Relaxed structures from a DFT study of antisite disorder in Ni2Si (Pnma); long-range order parameter 0.91, where 1 is ordered and 0 random

They can include metastable forms, forms that only their symmetry keeps from distorting, and reference structures, such as a clean host or a free molecule. Many lattices were held, and may come from another functional. Learned potentials proposed many of the starting structures, and made any amorphous part.

A periodic cell (128 Ni and 64 Si atoms), relaxed in PBEsol with the lattice free:
192
Lattice="-9.7453 -3.7048 -7.0877 -9.7272 3.7178 7.0544 -0.0188 11.1184 -7.063" pbc="T T T"
Ni -9.569 6.499 -12.642
Si -8.304 8.32 -11.394
Si -13.175 8.357 -11.439
Ni -10.599 4.642 -11.062
Ni -10.621 8.332 -11.086
Ni -8.903 6.458 -10.198
Ni -8.728 2.644 -10.118
Si -11.127 2.774 -9.848
Si -11.196 6.492 -9.835
Si -6.358 6.479 -9.843
Ni -12.412 4.612 -9.234
Ni -12.417 8.359 -9.172
Ni -7.524 4.612 -9.106
Ni -7.537 8.299 -9.079
Ni -9.984 1.029 -8.672
Ni -9.98 4.643 -8.571
Ni -14.844 8.349 -8.567
Ni -9.999 8.253 -8.645
Ni -5.093 8.368 -8.597
Si -13.622 6.521 -7.923
Si -8.754 6.5 -7.89
Si -13.605 10.171 -7.882
Si -3.863 10.208 -7.872
Ni -8.923 -0.899 -7.771
Si -8.835 2.848 -7.773
Ni -8.898 10.171 -7.807
Ni -11.381 2.736 -7.49
Ni -6.487 2.721 -7.541
Ni -11.345 6.487 -7.51
Ni -6.442 6.503 -7.495
Ni -16.214 10.185 -7.507
Ni -11.348 10.186 -7.509
Ni -6.523 10.236 -7.507
Ni -1.621 10.207 -7.45
Ni -13.048 4.638 -6.794
Si -12.876 0.945 -6.669
Ni -12.959 8.335 -6.657
Ni -3.281 8.347 -6.652
Ni -8.066 0.99 -6.551
Ni -8.118 4.676 -6.609
Ni -8.075 8.308 -6.567
Ni -17.894 8.379 -6.609
Si -10.667 -2.715 -6.371
Si -10.405 0.875 -6.355
Si -5.789 4.56 -6.388
Si -10.623 8.366 -6.358
Si -5.763 8.455 -6.379
Si -15.602 4.64 -6.314
Si -10.761 4.643 -6.305
Si -15.63 8.322 -6.302
Ni -14.323 2.671 -5.697
Ni -9.541 2.827 -5.552
Ni -14.377 6.495 -5.629
Ni -4.735 6.496 -5.618
Ni -14.398 10.173 -5.624
Ni -4.654 10.263 -5.607
Ni -9.482 -0.981 -5.467
Ni -4.664 2.788 -5.542
Ni -9.463 6.491 -5.545
Ni -9.512 10.214 -5.506
Si -7.076 6.511 -5.264
Ni -11.962 2.721 -5.055
Ni -11.951 6.49 -5.063
Ni -11.96 -0.872 -5.047
Ni -7.058 -0.924 -5.033
Ni -7.096 2.785 -5.02
Ni -16.798 6.476 -5.027
Ni -2.25 6.515 -5.016
Ni -16.843 10.188 -5.044
Ni -11.966 10.209 -5.024
Ni -7.074 10.225 -5.026
Ni -2.251 10.183 -5.01
Si -13.158 4.62 -4.548
Si -3.456 4.635 -4.35
Si -13.17 8.329 -4.357
Si -3.519 8.359 -4.365
Si -8.326 4.594 -4.265
Si -18.044 8.309 -4.319
Si -8.329 8.426 -4.263
Si -13.173 12.061 -4.327
Si -8.309 12.08 -4.342
Si -13.135 0.934 -4.192
Si -8.239 0.913 -4.247
Ni -15.398 0.898 -4.001
Ni -10.54 0.875 -4.005
Ni -15.389 4.618 -4.026
Ni -10.611 4.636 -4.018
Ni -5.845 4.733 -4.023
Ni -5.85 8.251 -4.026
Ni -15.43 8.358 -4.006
Ni -10.589 8.392 -4.026
Ni -15.466 12.052 -3.976
Ni -10.61 12.071 -3.984
Ni -5.715 12.058 -3.951
Ni -5.684 0.941 -3.946
Ni -4.09 6.479 -3.183
Ni -13.802 -0.95 -3.137
Ni -8.799 -0.959 -3.096
Ni -4.05 -0.908 -3.1
Ni -8.899 2.759 -3.083
Ni -4.065 2.803 -3.131
Ni -13.61 2.911 -3.08
Ni -13.635 6.355 -3.096
Ni -8.9 6.492 -3.095
Ni -13.809 10.203 -3.149
Ni -4.088 10.206 -3.129
Ni -8.85 10.274 -3.094
Si -15.967 2.725 -2.801
Si -11.162 2.703 -2.818
Si -6.334 2.804 -2.752
Si -15.987 6.496 -2.812
Si -11.171 6.558 -2.837
Si -11.052 -0.944 -2.713
Si -6.361 -0.921 -2.73
Si -1.317 2.802 -2.695
Si -11.088 10.219 -2.712
Si -6.38 10.197 -2.734
Si -6.33 6.49 -2.617
Ni -17.261 0.937 -2.097
Ni -2.664 0.979 -2.056
Ni -7.556 8.332 -2.05
Ni -12.412 8.384 -2.118
Ni -12.408 12.042 -2.091
Ni -12.391 0.872 -2.024
Ni -7.525 0.957 -1.997
Ni -7.568 4.641 -2.016
Ni -2.714 4.651 -2.019
Ni -7.541 12.077 -2.002
Si -12.418 4.631 -1.786
Si -17.369 4.502 -1.75
Ni -14.861 4.618 -1.585
Ni -10.096 4.629 -1.613
Ni -9.996 8.286 -1.567
Ni -14.825 8.37 -1.567
Ni -5.133 8.404 -1.551
Ni -14.831 0.878 -1.524
Ni -5.108 0.882 -1.487
Ni -9.977 0.992 -1.543
Ni -5.124 4.636 -1.461
Ni -10.002 12.157 -1.535
Si -3.951 2.712 -0.881
Si -3.95 6.56 -0.931
Si -13.606 10.223 -0.854
Si -8.868 6.455 -0.75
Si -8.744 13.915 -0.779
Si -13.767 2.692 -0.709
Si -8.858 2.821 -0.736
Si -13.754 6.565 -0.737
Ni -8.913 10.224 -0.738
Ni -16.184 2.774 -0.464
Ni -11.45 2.756 -0.504
Ni -11.45 6.525 -0.52
Ni -6.499 2.79 -0.442
Ni -1.68 2.878 -0.424
Ni -6.492 6.494 -0.377
Ni -11.363 10.212 -0.443
Ni -6.502 10.199 -0.435
Ni -17.858 0.913 0.414
Ni -12.981 0.894 0.44
Ni -8.147 0.966 0.431
Ni -3.234 0.957 0.419
Ni -13.105 4.633 0.388
Ni -8.224 4.642 0.438
Ni -8.139 8.32 0.358
Ni -13.003 8.388 0.403
Si -10.658 0.914 0.728
Ni -10.687 4.648 0.724
Si -10.654 8.377 0.706
Si -10.667 12.029 0.745
Si -15.606 0.914 0.787
Si -5.887 0.967 0.806
Si -15.526 4.618 0.814
Si -6.006 4.632 0.821
Ni -4.595 2.893 1.389
Ni -14.384 2.747 1.525
Ni -9.528 2.744 1.541
Ni -9.517 6.545 1.549
Ni -9.507 10.21 1.601
Ni -11.956 2.775 2.004
Ni -11.956 6.524 2.004
Ni -7.073 2.806 2.055
Ni -7.047 6.474 2.077
Si -8.314 8.337 2.582
Si -13.088 4.652 2.728
Si -8.402 4.66 2.718
Ni -10.614 8.348 3.05
Ni -10.653 4.659 3.107
Ni -8.889 2.799 3.959
Ni -8.748 6.591 3.968
Si -11.185 2.806 4.334
Si -6.336 2.781 4.328
Ni -9.958 4.587 5.52

A periodic cell (128 Ni and 64 Si atoms), relaxed in PBEsol with the lattice free:
192
Lattice="4.8803 -11.1135 0.0143 9.7379 7.399 0.0511 0.065 0.0106 14.1489" pbc="T T T"
Ni 1.638 -2.783 0.328
Ni 6.593 -6.378 0.371
Ni 11.507 -2.705 0.432
Ni 1.573 0.936 0.365
Ni 6.532 -2.806 0.483
Ni 6.509 0.944 0.493
Ni 11.39 0.883 0.464
Ni 6.509 4.561 0.489
Si 4.034 -2.652 0.651
Si 3.923 0.827 0.705
Ni 8.949 -2.688 0.817
Si 8.76 0.875 0.849
Si 8.857 -6.548 0.93
Si 3.954 -6.356 0.909
Si 8.784 4.599 0.871
Si 13.831 -2.852 1.005
Ni 5.159 -8.253 1.398
Ni 5.154 -4.575 1.519
Ni 5.139 2.709 1.518
Ni 10.012 2.746 1.54
Ni 10.052 -4.692 1.596
Ni 10.04 6.386 1.582
Ni 5.206 -0.885 1.657
Ni 10.065 -0.818 1.745
Ni 2.75 -1.006 1.928
Ni 7.569 -8.251 2.008
Ni 7.608 -4.647 2.044
Ni 2.708 -4.647 2.08
Ni 12.499 -0.951 2.061
Ni 7.619 -0.885 2.094
Ni 7.572 2.783 2.136
Ni 12.464 -4.596 2.152
Si 1.485 -2.794 2.587
Si 6.372 -6.465 2.738
Ni 1.578 0.9 2.746
Si 6.468 -2.754 2.777
Si 11.16 -2.769 2.776
Si 6.371 0.925 2.82
Si 11.25 0.92 2.834
Si 6.354 4.64 2.794
Ni 4.156 -2.78 2.981
Ni 4.074 0.981 3.004
Ni 4.1 -6.512 3.154
Ni 8.945 -6.474 3.206
Ni 8.908 -2.759 3.207
Ni 13.841 -2.763 3.237
Ni 8.963 0.951 3.193
Ni 8.955 4.617 3.181
Ni 5.741 -8.301 3.975
Ni 5.784 -4.612 3.973
Ni 10.613 -4.632 4.04
Ni 1.021 -1.075 4.041
Ni 5.803 -0.937 4.041
Ni 5.716 2.8 3.999
Ni 10.614 -0.932 4.098
Ni 10.743 2.86 4.064
Si 3.496 -0.848 4.163
Si 8.249 -8.377 4.305
Si 3.504 -4.651 4.287
Si 8.332 -4.61 4.395
Si 13.296 -4.633 4.407
Si 8.282 -0.916 4.419
Si 13.207 -0.933 4.432
Si 8.38 2.774 4.408
Ni 7.125 -6.47 5.045
Ni 11.997 -2.808 5.043
Ni 7.085 -2.799 5.128
Ni 2.191 0.919 5.068
Ni 11.996 0.93 5.105
Ni 7.103 0.962 5.092
Ni 7.131 4.629 5.058
Si 2.167 -2.772 5.23
Ni 4.49 -2.815 5.414
Ni 4.635 0.978 5.469
Ni 4.659 -10.141 5.623
Ni 4.693 -6.47 5.624
Ni 9.557 -6.495 5.647
Ni 9.546 -2.784 5.638
Ni 9.538 0.891 5.657
Ni 9.593 4.605 5.664
Si 5.932 -8.331 6.275
Si 10.761 -4.664 6.323
Si 5.861 -4.568 6.297
Si 5.882 2.748 6.308
Ni 5.67 -0.964 6.407
Si 10.74 -0.93 6.366
Si 0.896 -0.83 6.385
Si 10.687 2.687 6.43
Ni 3.192 -0.94 6.507
Ni 8.199 -8.339 6.671
Ni 13.057 -4.653 6.713
Ni 3.29 -4.628 6.657
Ni 8.169 -4.635 6.689
Ni 8.11 -0.939 6.701
Ni 13.027 -0.927 6.717
Ni 8.177 2.765 6.71
Ni 6.479 -6.465 7.496
Ni 1.647 -2.778 7.487
Ni 11.351 -2.805 7.469
Ni 1.687 0.959 7.538
Ni 6.478 4.607 7.537
Ni 6.534 -2.799 7.602
Ni 6.498 0.93 7.572
Ni 11.367 0.89 7.6
Si 4.02 0.845 7.744
Si 4.036 -2.69 7.762
Si 3.911 -6.482 7.878
Si 8.757 -6.492 7.907
Si 8.797 -2.776 7.898
Si 13.619 -2.792 7.948
Si 8.75 0.897 7.937
Si 8.74 4.614 7.94
Ni 5.112 -8.34 8.551
Ni 9.989 -4.658 8.623
Ni 5.1 -4.617 8.564
Ni 9.991 -0.933 8.646
Ni 5.09 2.767 8.584
Ni 9.969 2.765 8.636
Ni 9.968 6.466 8.639
Ni 5.148 -0.915 8.738
Ni 7.531 -8.302 9.136
Ni 2.655 -4.662 9.11
Ni 7.548 -4.638 9.131
Ni 12.419 -0.956 9.149
Ni 2.682 -0.937 9.059
Ni 12.428 -4.64 9.194
Ni 7.57 -0.92 9.175
Ni 7.534 2.758 9.186
Si 11.155 -2.792 9.701
Si 6.324 -6.476 9.796
Si 1.48 -2.79 9.806
Si 1.463 0.922 9.803
Si 6.347 -2.775 9.876
Si 6.323 0.916 9.876
Si 11.212 0.883 9.911
Si 6.334 4.629 9.855
Ni 4.029 -2.798 10.093
Ni 4.009 0.949 10.103
Ni 8.945 -6.516 10.215
Ni 4.064 -6.425 10.186
Ni 8.924 -2.763 10.216
Ni 8.949 0.908 10.245
Ni 8.94 4.57 10.224
Ni 13.803 -2.82 10.26
Ni 5.727 -8.323 11.028
Ni 5.739 -4.636 11.034
Ni 0.851 -0.936 11.021
Ni 10.747 -4.564 11.131
Ni 5.838 -0.941 11.124
Ni 10.62 2.748 11.098
Ni 5.724 2.784 11.06
Ni 10.717 -1.034 11.174
Si 8.366 -4.641 11.326
Si 3.55 -0.916 11.333
Si 13.179 -0.885 11.317
Si 8.317 -8.348 11.431
Si 13.226 -4.72 11.448
Si 3.443 -4.608 11.413
Si 8.316 -0.94 11.457
Si 8.334 2.754 11.475
Ni 2.234 -2.749 12.022
Ni 2.197 0.904 12.042
Ni 7.129 -6.459 12.06
Ni 7.14 -2.881 12.178
Ni 7.109 0.946 12.152
Ni 12.028 0.909 12.178
Ni 7.104 4.596 12.159
Si 11.906 -2.779 12.283
Ni 4.642 -2.806 12.512
Ni 9.611 -2.906 12.632
Ni 4.65 0.991 12.557
Ni 4.506 -9.974 12.703
Ni 9.57 0.935 12.7
Ni 9.555 4.606 12.709
Ni 4.674 -6.589 12.764
Ni 9.502 -6.312 12.768
Si 6.111 -8.309 13.299
Si 5.743 -4.595 13.347
Si 0.939 -0.875 13.325
Si 5.912 2.77 13.362
Si 10.803 2.762 13.396
Ni 5.659 -0.927 13.491
Si 10.852 -4.68 13.551
Si 10.338 -0.959 13.619
Ni 3.195 -0.898 13.582
Ni 8.018 -0.897 13.689
Ni 8.32 -8.318 13.765
Ni 3.352 -4.598 13.751
Ni 13.156 -4.616 13.809
Ni 8.217 2.762 13.798
Si 8.19 -4.438 13.883
Si 12.951 -0.829 13.851

A periodic cell (128 Ni and 64 Si atoms), relaxed in PBEsol with the lattice free:
192
Lattice="-9.7236 -7.4177 0.0625 -9.7204 7.4134 0.06 0.0873 0.0022 -14.1516" pbc="T T T"
Ni -12.925 -2.797 -13.65
Ni -8.11 0.935 -13.688
Ni -3.276 0.912 -13.702
Ni -8.103 -2.819 -13.621
Ni -17.763 0.893 -13.594
Ni -12.89 0.912 -13.576
Ni -12.963 4.665 -13.638
Ni -8.027 4.682 -13.646
Si -10.583 -2.895 -13.386
Si -10.563 1.024 -13.392
Si -10.694 -6.502 -13.316
Si -5.821 -2.786 -13.293
Si -5.803 0.941 -13.291
Si -10.692 4.667 -13.305
Si -15.482 -2.774 -13.228
Si -15.492 0.906 -13.21
Ni -9.446 -4.699 -12.597
Ni -9.544 -0.913 -12.574
Ni -4.619 -0.925 -12.629
Ni -9.463 2.845 -12.582
Ni -4.581 2.782 -12.634
Ni -9.46 6.486 -12.629
Ni -14.212 -0.942 -12.525
Ni -14.313 2.788 -12.548
Si -11.861 -0.928 -12.262
Ni -11.867 -4.641 -12.127
Ni -7.028 -4.628 -12.059
Ni -7.071 -0.931 -12.073
Ni -2.184 -0.934 -12.098
Ni -16.725 -0.934 -11.97
Ni -11.887 2.79 -12.049
Ni -7.031 2.777 -12.041
Si -8.301 0.943 -11.354
Si -3.291 0.961 -11.352
Si -13.112 4.621 -11.351
Si -8.247 4.637 -11.357
Si -8.314 -2.801 -11.328
Si -17.951 0.914 -11.284
Si -13.131 1.003 -11.254
Si -13.054 -2.866 -11.243
Ni -10.655 -2.635 -11.053
Ni -10.496 -6.525 -11.033
Ni -5.689 -2.775 -10.956
Ni -10.653 0.845 -11.011
Ni -5.619 0.948 -11.034
Ni -10.545 4.636 -10.976
Ni -15.345 -2.776 -10.933
Ni -15.387 0.913 -10.911
Ni -4.018 -0.94 -10.17
Ni -8.799 -4.647 -10.132
Ni -13.7 -0.915 -10.087
Ni -8.815 -0.919 -10.136
Ni -8.866 2.792 -10.135
Ni -3.988 2.761 -10.134
Ni -8.839 6.465 -10.145
Ni -13.814 2.823 -10.021
Si -6.346 -0.841 -9.865
Si -6.45 -4.712 -9.786
Ni -11.197 -4.617 -9.827
Si -1.397 -0.925 -9.826
Si -11.132 2.775 -9.784
Si -6.239 2.797 -9.791
Si -15.955 -0.943 -9.677
Si -11.074 -0.916 -9.599
Ni -2.606 0.879 -9.09
Ni -7.463 0.974 -9.105
Ni -12.377 4.63 -9.054
Ni -7.456 4.634 -9.092
Ni -12.339 -2.708 -8.997
Ni -7.397 -2.747 -9.043
Ni -17.201 0.848 -8.975
Ni -12.331 0.938 -9.047
Si -5.035 -2.778 -8.71
Ni -9.897 -6.539 -8.614
Ni -9.88 -2.736 -8.606
Ni -5.022 0.963 -8.603
Ni -9.882 0.898 -8.51
Ni -9.882 4.661 -8.497
Ni -14.749 -2.81 -8.432
Ni -14.76 0.909 -8.447
Si -3.661 2.788 -7.892
Ni -8.693 -4.643 -7.769
Si -13.519 -0.96 -7.78
Si -8.639 -0.981 -7.808
Si -3.756 -0.802 -7.835
Si -8.692 2.801 -7.839
Si -8.661 6.516 -7.81
Si -13.51 2.685 -7.701
Ni -11.146 -4.629 -7.453
Ni -6.243 -4.502 -7.473
Ni -6.252 -1.06 -7.503
Ni -1.504 -0.933 -7.515
Ni -11.227 2.775 -7.501
Ni -6.427 2.814 -7.481
Ni -16.092 -0.924 -7.368
Ni -11.222 -0.929 -7.356
Ni -8.073 0.91 -6.688
Ni -12.949 0.853 -6.551
Ni -3.063 0.987 -6.619
Ni -8.018 4.648 -6.606
Ni -13.068 4.664 -6.649
Ni -12.879 -2.801 -6.541
Ni -7.955 -2.757 -6.526
Ni -17.686 0.896 -6.471
Si -5.787 0.92 -6.479
Si -10.48 -6.472 -6.293
Si -10.524 -2.814 -6.262
Si -15.476 -2.797 -6.167
Si -10.691 0.942 -6.169
Si -10.778 4.623 -6.192
Si -15.421 0.954 -6.143
Si -5.696 -2.761 -6.006
Ni -4.544 -0.786 -5.567
Ni -4.568 2.711 -5.61
Ni -9.387 2.823 -5.577
Ni -9.421 6.44 -5.565
Ni -9.384 -4.641 -5.462
Ni -14.289 -0.96 -5.468
Ni -9.401 -0.934 -5.518
Ni -14.244 2.77 -5.426
Ni -2.1 -0.917 -5.098
Ni -11.815 2.784 -5.12
Ni -11.833 -4.581 -4.97
Ni -6.963 -4.632 -4.982
Ni -11.851 -0.998 -4.971
Ni -16.729 -0.959 -4.896
Ni -6.931 -0.808 -4.943
Ni -6.947 2.663 -4.942
Si -8.382 0.941 -4.456
Si -3.103 0.923 -4.313
Si -8.227 4.601 -4.294
Si -13.096 -2.791 -4.245
Si -8.178 -2.761 -4.249
Si -17.901 0.916 -4.207
Ni -12.992 0.958 -4.169
Ni -13.019 4.619 -4.215
Si -5.526 0.933 -4.055
Ni -10.469 -6.495 -3.906
Ni -15.374 -2.77 -3.864
Ni -10.46 -2.777 -3.894
Ni -10.557 0.938 -3.879
Ni -10.483 4.61 -3.915
Ni -5.669 -2.815 -3.792
Ni -15.378 0.912 -3.832
Ni -4.082 -0.843 -3.097
Ni -4.035 2.728 -3.136
Ni -8.891 6.481 -3.077
Ni -8.833 -4.648 -3.044
Ni -13.72 -0.96 -3.001
Ni -8.756 -0.831 -3.027
Ni -8.782 2.703 -3.026
Ni -13.808 2.773 -2.9
Si -1.503 -0.962 -2.808
Si -11.358 2.802 -2.82
Si -11.126 -4.653 -2.701
Si -6.33 -4.674 -2.654
Si -6.359 -1.025 -2.656
Si -11.19 -0.917 -2.726
Si -6.348 2.895 -2.688
Si -15.973 -0.926 -2.609
Ni -12.358 -2.809 -1.983
Ni -2.667 0.92 -2.003
Ni -7.534 4.687 -1.985
Ni -7.536 -2.821 -1.927
Ni -17.233 0.882 -1.919
Ni -12.359 0.911 -1.857
Ni -12.411 4.657 -1.904
Si -7.632 0.945 -1.765
Ni -5.305 0.946 -1.706
Ni -9.946 -2.834 -1.45
Ni -9.898 0.921 -1.462
Ni -9.968 4.696 -1.453
Ni -9.947 -6.505 -1.414
Ni -14.804 -2.79 -1.373
Ni -5.112 -2.782 -1.373
Ni -14.807 0.914 -1.344
Si -3.95 -0.892 -0.793
Si -3.948 2.733 -0.792
Si -8.723 6.492 -0.756
Si -8.733 -4.675 -0.725
Si -8.84 -1.018 -0.653
Si -13.591 -0.933 -0.729
Si -13.597 2.775 -0.655
Si -8.845 2.893 -0.664
Ni -11.392 -4.688 -0.416
Ni -6.489 -0.904 -0.359
Ni -1.654 -0.911 -0.449
Ni -11.297 2.829 -0.419
Ni -6.473 2.783 -0.374
Ni -6.465 -4.668 -0.344
Ni -16.154 -0.933 -0.292
Ni -11.285 -0.945 -0.348
